Relaxed crystal structures

MgZnBeO3 (P6322), relaxed in r2SCAN:
{"group": "P6_322", "cell": {"a": 4.873, "c": 5.305}, "sites": [["Mg", "2c", "1/3", "2/3", 0.25], ["Zn", "2d", "1/3", "2/3", 0.75], ["Be", "2a", 0, 0, 0], ["O", "6g", 0.3213, 0, 0]]}

MgZnBeO3 (P21), relaxed in r2SCAN:
{"group": "P2_1", "cell": {"a": 5.341, "b": 4.788, "c": 5.341, "beta": 120.24}, "sites": [["Mg", "2a", 0.4821, 0, 0.166], ["Zn", "2a", 0.1609, -0.0007, 0.485], ["Be", "2a", 0.157, 0.5074, 0.1552], ["O", "2a", 0.4626, 0.4158, 0.1639], ["O", "2a", 0.1701, 0.4145, 0.4608], ["O", "2a", 0.1202, 0.8528, 0.1233]]}

MgZnBeO3 (C2/c), relaxed in r2SCAN:
{"group": "C2/c", "cell": {"a": 5.425, "b": 9.387, "c": 9.464, "beta": 90.66}, "sites": [["Mg", "8f", 0.1639, 0.3295, 0.1252], ["Zn", "8f", 0.6722, 0.5008, 0.1275], ["Be", "8f", 0.6659, 0.1675, 0.1239], ["O", "8f", 0.3832, 0.163, 0.0934], ["O", "8f", 0.8013, 0.311, 0.1547], ["O", "8f", 0.3156, 0.5242, 0.1277]]}

MgZnBeO3 (P61), relaxed in r2SCAN:
{"group": "P6_1", "cell": {"a": 5.386, "c": 13.872}, "sites": [["Be", "6a", 0.3267, 0.0184, 0.002], ["Mg", "6a", 0.0299, 0.3573, -0.022], ["Zn", "6a", 0.673, 0.6494, 0.0066], ["O", "6a", 0.3135, 0.0442, 0.1231], ["O", "6a", 0.0559, 0.3622, 0.1203], ["O", "6a", 0.6347, 0.6319, 0.1523]]}

MgZnBeO3 (Pbca), relaxed in r2SCAN:
{"group": "Pbca", "cell": {"a": 18.632, "b": 5.35, "c": 4.744}, "sites": [["Mg", "8c", 0.0471, 0.0739, 0.7851], ["Zn", "8c", 0.2063, 0.0711, 0.7924], ["Be", "8c", 0.1255, 0.9067, 0.3034], ["O", "8c", 0.0514, 0.0644, 0.2178], ["O", "8c", 0.1981, 0.0675, 0.2107], ["O", "8c", 0.1264, 0.8693, 0.6496]]}

MgZnBeO3 (Pna21), relaxed in r2SCAN:
{"group": "Pna2_1", "cell": {"a": 5.329, "b": 9.262, "c": 4.781}, "sites": [["Mg", "4a", 0.3279, 0.1578, 0], ["Zn", "4a", 0.3182, 0.8376, 0.0039], ["Be", "4a", 0.1561, -0.0018, 0.51], ["O", "4a", 0.3187, 0.1449, 0.4164], ["O", "4a", 0.3108, 0.8503, 0.4195], ["O", "4a", 0.1213, -0.0011, 0.8555]]}

MgZnBeO3 (Pmn21), relaxed in r2SCAN:
{"group": "Pmn2_1", "cell": {"a": 2.93, "b": 8.399, "c": 4.433}, "sites": [["Mg", "2a", 0, 0.0959, 0], ["Zn", "2a", 0, 0.7478, 0.0174], ["Be", "2a", 0, 0.5566, 0.5363], ["O", "2a", 0, 0.0853, 0.4813], ["O", "2a", 0, 0.7449, 0.4714], ["O", "2a", 0, 0.5259, 0.9031]]}

MgZnBeO3 (P1), relaxed in r2SCAN:
{"group": "P1", "cell": {"a": 24.237, "b": 5.989, "c": 4.691, "alpha": 90.02, "beta": 90, "gamma": 86.43}, "sites": [["Be", "1a", 0.0144, 0.121, 0], ["Be", "1a", 0.9793, 0.887, 0.4986], ["Zn", "1a", 0.0194, 0.6311, 0.9934], ["Zn", "1a", 0.9804, 0.382, 0.4865], ["O", "1a", 0.0095, 0.0912, 0.3442], ["O", "1a", 0.9833, 0.9114, 0.8494], ["O", "1a", 0.0204, 0.6535, 0.4131], ["O", "1a", 0.9812, 0.3587, 0.9099], ["Be", "1a", 0.1182, 0.3416, -0.0024], ["Be", "1a", 0.088, 0.6023, 0.4982], ["Zn", "1a", 0.1238, 0.8431, 0.9914], ["Zn", "1a", 0.0844, 0.0972, 0.4904], ["O", "1a", 0.1133, 0.3739, 0.3428], ["O", "1a", 0.0934, 0.5706, 0.8426], ["O", "1a", 0.1269, 0.8113, 0.4091], ["O", "1a", 0.081, 0.1261, 0.9091], ["Be", "1a", 0.2235, 0.0664, -0.003], ["Be", "1a", 0.1937, 0.8234, 0.4972], ["Zn", "1a", 0.2276, 0.5614, 0.9895], ["Zn", "1a", 0.1889, 0.3279, 0.4891], ["O", "1a", 0.2189, 0.0386, 0.3425], ["O", "1a", 0.1985, 0.8513, 0.8422], ["O", "1a", 0.2316, 0.5927, 0.408], ["O", "1a", 0.1852, 0.2967, 0.9082], ["Be", "1a", 0.3282, 0.2895, -0.0028], ["Be", "1a", 0.2983, 0.5475, 0.497], ["Zn", "1a", 0.3329, 0.7916, 0.9891], ["Zn", "1a", 0.2942, 0.0447, 0.4895], ["O", "1a", 0.3233, 0.3199, 0.3422], ["O", "1a", 0.303, 0.5174, 0.8425], ["O", "1a", 0.3367, 0.7585, 0.4082], ["O", "1a", 0.2903, 0.0779, 0.908], ["Be", "1a", 0.4338, 0.0153, -0.0018], ["Be", "1a", 0.4037, 0.7697, 0.4976], ["Zn", "1a", 0.4375, 0.5084, 0.9904], ["Zn", "1a", 0.3981, 0.2741, 0.4914], ["O", "1a", 0.4284, 0.9863, 0.3426], ["O", "1a", 0.4085, 0.7995, 0.8428], ["O", "1a", 0.4409, 0.5355, 0.4091], ["O", "1a", 0.395, 0.2439, 0.9091], ["Be", "1a", 0.5426, 0.245, -0.0015], ["Be", "1a", 0.5075, 0.4969, 0.4999], ["Zn", "1a", 0.5415, 0.7408, 0.9865], ["Zn", "1a", 0.5024, 1.0095, 0.4934], ["O", "1a", 0.5385, 0.2716, 0.3493], ["O", "1a", 0.5124, 0.4646, 0.8441], ["O", "1a", 0.5407, 0.7181, 0.4098], ["O", "1a", 0.5014, 0.0323, 0.913], ["Mg", "1a", 0.6141, 0.2183, 0.4853], ["Mg", "1a", 0.6183, 0.7119, 0.4892], ["O", "1a", 0.6099, 0.2105, 0.9136], ["O", "1a", 0.6195, 0.7139, 0.9119], ["Mg", "1a", 0.6688, 0.9552, 0.9682], ["Mg", "1a", 0.6682, 0.4451, 0.9703], ["O", "1a", 0.6699, 0.9545, 0.4268], ["O", "1a", 0.6702, 0.4471, 0.4259], ["Mg", "1a", 0.7319, 0.1856, 0.4542], ["Mg", "1a", 0.7328, 0.6847, 0.4279], ["O", "1a", 0.7303, 0.1852, 0.9375], ["O", "1a", 0.7325, 0.686, 0.959], ["Mg", "1a", 0.79, 0.921, 0.954], ["Mg", "1a", 0.789, 0.4219, 0.9277], ["O", "1a", 0.7914, 0.9216, 0.4378], ["O", "1a", 0.7895, 0.4207, 0.459], ["Mg", "1a", 0.8533, 0.1506, 0.4688], ["Mg", "1a", 0.8534, 0.6604, 0.4698], ["O", "1a", 0.8511, 0.1532, 0.9277], ["O", "1a", 0.8526, 0.6603, 0.9254], ["Mg", "1a", 0.9078, 0.8963, 0.9855], ["Mg", "1a", 0.9036, 0.3915, 0.9893], ["O", "1a", 0.9119, 0.8869, 0.4138], ["O", "1a", 0.9025, 0.3939, 0.412]]}

MgZnBeO3 (Cc), relaxed in r2SCAN:
{"group": "Cc", "cell": {"a": 5.357, "b": 9.313, "c": 9.378, "beta": 89.76}, "sites": [["Mg", "4a", 0.3235, 0.1523, 0.975], ["Zn", "4a", 0.3062, 0.8303, 0], ["Be", "4a", 0.8382, 0.0009, -0.0039], ["O", "4a", 0.314, 0.143, 0.1888], ["O", "4a", 0.3034, 0.8497, 0.2151], ["O", "4a", 0.8735, 0.0061, 0.1704], ["Mg", "4a", 0.6765, 0.8362, 0.2244], ["Zn", "4a", 0.6599, 0.1549, 0.2505], ["Be", "4a", 0.1489, 0.0059, 0.246], ["O", "4a", 0.6862, 0.8571, 0.4378], ["O", "4a", 0.6732, 0.151, 0.466], ["O", "4a", 0.1141, 0.012, 0.4206]]}

MgZnBeO3 (Cc), relaxed in r2SCAN:
{"group": "Cc", "cell": {"a": 9.301, "b": 5.392, "c": 5.512, "beta": 122.86}, "sites": [["Be", "4a", 0.002, 0.0671, 0.006], ["Mg", "4a", 0.6588, 0.0966, 0.9339], ["Zn", "4a", 0.3344, 0.1062, 0.0198], ["O", "4a", 0.1109, 0.0418, 0.3695], ["O", "4a", 0.819, 0.0712, 0.3591], ["O", "4a", 0.4844, 0.118, 0.4562]]}

MgZnBeO3 (Cc), relaxed in r2SCAN:
{"group": "Ia", "cell": {"a": 9.512, "b": 9.282, "c": 5.336, "beta": 89.94}, "sites": [["Mg", "4a", 0.99, 0.1561, 0.3235], ["Zn", "4a", 1.0007, 0.8358, 0.3231], ["Be", "4a", 0.001, -0.0028, 0.8439], ["O", "4a", 0.1985, 0.1477, 0.312], ["O", "4a", 0.2122, 0.8533, 0.3184], ["O", "4a", 0.1742, -0.0022, 0.8794], ["Mg", "4a", 0.2409, 0.1604, 0.6723], ["Zn", "4a", 0.2505, 0.8407, 0.683], ["Be", "4a", 0.2508, 0.0046, 0.1567], ["O", "4a", 0.4506, 0.1466, 0.6814], ["O", "4a", 0.4606, 0.8521, 0.6894], ["O", "4a", 0.4241, 0.006, 0.1209]]}

MgZnBeO3 (Cmc21), relaxed in r2SCAN:
{"group": "Cmc2_1", "cell": {"a": 2.906, "b": 99.908, "c": 4.314}, "sites": [["Be", "4a", 0, 0.0075, 0.535], ["O", "4a", 0, 0.008, 0.9158], ["Be", "4a", 0, 0.5153, 0.0351], ["O", "4a", 0, 0.5148, 0.4158], ["Be", "4a", 0, 0.5303, 0.5351], ["O", "4a", 0, 0.5309, 0.9159], ["Be", "4a", 0, 0.0383, 0.0354], ["O", "4a", 0, 0.0374, 0.4161], ["Be", "4a", 0, 0.0528, 0.5384], ["O", "4a", 0, 0.054, 0.9149], ["Be", "4a", 0, 0.5616, 0.0366], ["O", "4a", 0, 0.5596, 0.4143], ["Zn", "4a", 0, 0.5783, 0.5105], ["O", "4a", 0, 0.5778, 0.9778], ["Mg", "4a", 0, 0.0919, -0.0059], ["O", "4a", 0, 0.0923, 0.4858], ["Zn", "4a", 0, 0.6076, 0.4903], ["O", "4a", 0, 0.6073, 0.9887], ["Mg", "4a", 0, 0.1223, -0.0106], ["O", "4a", 0, 0.1224, 0.4891], ["Zn", "4a", 0, 0.6375, 0.4893], ["O", "4a", 0, 0.6374, 0.9892], ["Mg", "4a", 0, 0.1524, -0.0107], ["O", "4a", 0, 0.1525, 0.4892], ["Zn", "4a", 0, 0.6675, 0.4893], ["O", "4a", 0, 0.6675, 0.9892], ["Mg", "4a", 0, 0.1825, -0.0107], ["O", "4a", 0, 0.1825, 0.4892], ["Zn", "4a", 0, 0.6976, 0.4894], ["O", "4a", 0, 0.6975, 0.9893], ["Mg", "4a", 0, 0.2125, -0.0106], ["O", "4a", 0, 0.2126, 0.4892], ["Zn", "4a", 0, 0.7278, 0.4894], ["O", "4a", 0, 0.7275, 0.9893], ["Mg", "4a", 0, 0.2423, -0.0107], ["O", "4a", 0, 0.243, 0.4892]]}
